Relaxed point defects in Zn3Ge4Pt4 (R-3m)

Each is one defect in a periodic cell, named by the atoms that it adds and removes. Nearby atoms may have rearranged, and its site needn't be the most stable one. Unless it was free, the lattice is the bulk crystal's, which may come from another functional.

One interstitial H atom (Ge12HPt12Zn9), relaxed in r2SCAN with the lattice free:
34
Lattice="-0.0001 -2.393 12.0132 0.0001 -4.9024 -12.0362 6.4411 13.4525 24.084" pbc="T T T"
Ge 0.015 -4.876 -6.972
Pt 0.024 -4.913 -4.435
Zn 0.004 -2.453 -3.502
Ge 0.002 -4.954 -1.88
Pt 0.009 -2.494 -0.944
Pt 0.032 -4.898 0.831
Pt 2.15 -1.293 0.948
Ge 2.15 1.225 1.835
Zn 0.025 -4.857 3.422
Zn 2.15 -1.174 3.576
Pt 2.15 1.273 4.396
Ge 2.15 1.216 6.934
Ge 4.308 4.841 6.939
Pt 2.15 3.67 7.606
Zn 2.15 -1.196 8.588
Ge 2.15 3.603 10.151
Pt 2.15 -1.341 11.16
Zn 2.15 1.186 11.845
Zn 4.302 4.824 12.011
Pt 4.267 7.3 12.89
H 2.15 2.413 14.026
Zn 4.274 7.341 15.481
Pt 4.334 2.485 16.408
Ge 2.15 1.33 17.082
Ge 4.284 4.929 17.101
Pt 4.276 4.892 19.638
Zn 4.296 7.351 20.57
Ge 4.297 4.851 22.192
Pt 4.29 7.311 23.128
Zn 6.438 13.374 24.059
Ge 4.471 7.299 25.89
Ge 6.269 10.947 25.902
Pt 6.406 11.035 28.456
Ge 6.432 10.998 31
